Relaxed structures: P42/mnm CrO2(101) on P4/mmm MnGa(101)

2 cells of CrO2(101) on 2 of MnGa(101), with [10-1] along [010]; the film is strained by +4.7% and +3.8% in the plane and −4.7% along its normal. The learned potential PET-MAD placed the film on the substrate, for up to three pairs of terminations. DFT then relaxed up to 6 Å on each side of the interface, with the rest of the substrate held and the rest of the film rigid, and the same atoms of each slab alone.

The interface (20 Cr, 24 Ga, 24 Mn and 40 O atoms), relaxed in r2SCAN+rVV10:
108
Lattice="5.5319 0 0 0 9.1458 0 0 0 38.4" pbc="T T F"
Mn 0 0.781 7.459
Mn 2.766 0.781 7.459
Ga 1.383 3.067 7.459
Ga 4.149 3.067 7.459
Mn 0 5.354 7.459
Mn 2.766 5.354 7.459
Ga 1.383 7.64 7.459
Ga 4.149 7.64 7.459
Ga 1.383 0.167 9.662
Ga 4.149 0.167 9.662
Mn 0 2.454 9.662
Mn 2.766 2.454 9.662
Ga 1.383 4.74 9.662
Ga 4.149 4.74 9.662
Mn 0 7.027 9.662
Mn 2.766 7.027 9.662
Ga 1.383 1.84 11.865
Ga 4.149 1.84 11.865
Mn 0 4.127 11.865
Mn 2.766 4.127 11.865
Ga 1.383 6.413 11.865
Ga 4.149 6.413 11.865
Mn 0 8.7 11.865
Mn 2.766 8.7 11.865
Mn 2.767 1.261 14.066
Mn 5.531 1.261 14.071
Ga 1.383 3.548 14.069
Ga 4.15 3.547 14.073
Mn 0 5.832 14.071
Mn 2.769 5.831 14.067
Ga 1.384 8.123 14.067
Ga 4.149 8.123 14.068
Mn 2.766 7.53 16.247
Mn 5.531 7.539 16.247
Ga 1.385 0.659 16.317
Ga 4.145 0.659 16.329
Mn 0.004 2.963 16.264
Mn 2.767 2.96 16.255
Ga 1.384 5.235 16.312
Ga 4.146 5.237 16.327
Ga 1.39 2.318 18.429
Ga 1.378 6.912 18.402
Ga 4.143 2.324 18.461
Ga 4.147 6.915 18.462
Mn 2.771 0.008 18.668
Mn 5.504 0.013 18.672
Mn 2.75 4.614 18.657
Mn 5.497 4.6 18.666
O 5.463 0.2 20.484
O 2.679 4.489 20.482
O 5.465 4.775 20.484
O 2.68 9.063 20.488
Cr 1.401 1.177 21.289
Cr 4.162 3.526 21.257
Cr 1.4 5.74 21.274
Cr 4.164 8.101 21.276
O 3.033 2.135 21.815
O 0.277 2.553 21.814
O 3.047 6.716 21.817
O 0.275 7.139 21.814
O 1.581 0.302 22.843
O 4.347 4.393 22.832
O 1.584 4.875 22.838
O 4.344 8.965 22.84
Cr 3.158 1.238 23.548
Cr 0.389 3.464 23.543
Cr 3.163 5.807 23.542
Cr 0.389 8.031 23.545
O 4.759 2.101 24.215
O 1.996 2.6 24.215
O 4.761 6.672 24.216
O 1.997 7.172 24.213
O 3.258 0.319 25.174
O 0.488 4.377 25.175
O 3.258 4.89 25.172
O 0.488 8.947 25.175
Cr 4.838 1.204 25.887
Cr 2.072 3.49 25.887
Cr 4.838 5.777 25.887
Cr 2.072 8.063 25.887
O 0.908 2.106 26.589
O 3.674 2.588 26.589
O 0.908 6.679 26.589
O 3.674 7.161 26.589
O 4.92 0.301 27.503
O 2.154 4.393 27.503
O 4.92 4.874 27.503
O 2.154 8.966 27.503
Cr 0.99 1.204 28.204
Cr 3.756 3.49 28.204
Cr 0.99 5.777 28.204
Cr 3.756 8.063 28.204
O 2.591 2.106 28.906
O 5.357 2.588 28.906
O 2.591 6.679 28.906
O 5.357 7.161 28.906
O 1.072 0.301 29.82
O 3.838 4.393 29.82
O 1.072 4.874 29.82
O 3.838 8.966 29.82
Cr 2.673 1.204 30.521
Cr 5.439 3.49 30.521
Cr 2.673 5.777 30.521
Cr 5.439 8.063 30.521
O 4.274 2.106 31.223
O 1.508 2.588 31.223
O 4.274 6.679 31.223
O 1.508 7.161 31.223

The strained slab of P42/mnm CrO2(101) alone (20 Cr and 40 O atoms), relaxed in r2SCAN+rVV10:
60
Lattice="5.5319 0 0 0 9.1458 0 0 0 24" pbc="T T F"
O 2.734 4.525 6.642
O 5.498 4.535 6.641
O 2.731 9.102 6.638
O 5.497 9.101 6.64
Cr 1.248 0.839 7.377
Cr 4.017 3.642 7.374
Cr 1.25 5.413 7.375
Cr 4.014 8.221 7.375
O 3.314 2.153 7.893
O 0.543 2.328 7.896
O 3.316 6.729 7.894
O 0.551 6.902 7.894
O 4.4 4.332 8.947
O 1.632 4.726 8.948
O 4.398 8.906 8.95
O 1.629 0.155 8.954
Cr 3.241 5.735 9.65
Cr 3.239 1.163 9.652
Cr 0.474 3.321 9.651
Cr 0.474 7.894 9.651
O 4.822 1.991 10.324
O 2.055 2.49 10.324
O 4.822 6.566 10.323
O 2.056 7.064 10.324
O 3.307 0.225 11.284
O 0.542 4.26 11.283
O 3.308 4.797 11.283
O 0.542 8.833 11.283
Cr 4.895 1.099 12
Cr 2.129 3.385 12
Cr 4.895 5.672 12
Cr 2.129 7.958 12
O 0.964 2.001 12.701
O 3.73 2.483 12.701
O 0.964 6.574 12.701
O 3.73 7.055 12.701
O 4.977 0.196 13.616
O 2.211 4.288 13.616
O 4.977 4.769 13.616
O 2.211 8.861 13.616
Cr 1.046 1.099 14.317
Cr 3.812 3.385 14.317
Cr 1.046 5.672 14.317
Cr 3.812 7.958 14.317
O 2.647 2.001 15.018
O 5.413 2.483 15.018
O 2.647 6.574 15.018
O 5.413 7.055 15.018
O 1.128 0.196 15.933
O 3.894 4.288 15.933
O 1.128 4.769 15.933
O 3.894 8.861 15.933
Cr 2.729 1.099 16.634
Cr 5.495 3.385 16.634
Cr 2.729 5.672 16.634
Cr 5.495 7.958 16.634
O 4.331 2.001 17.335
O 1.565 2.483 17.335
O 4.331 6.574 17.335
O 1.565 7.055 17.335
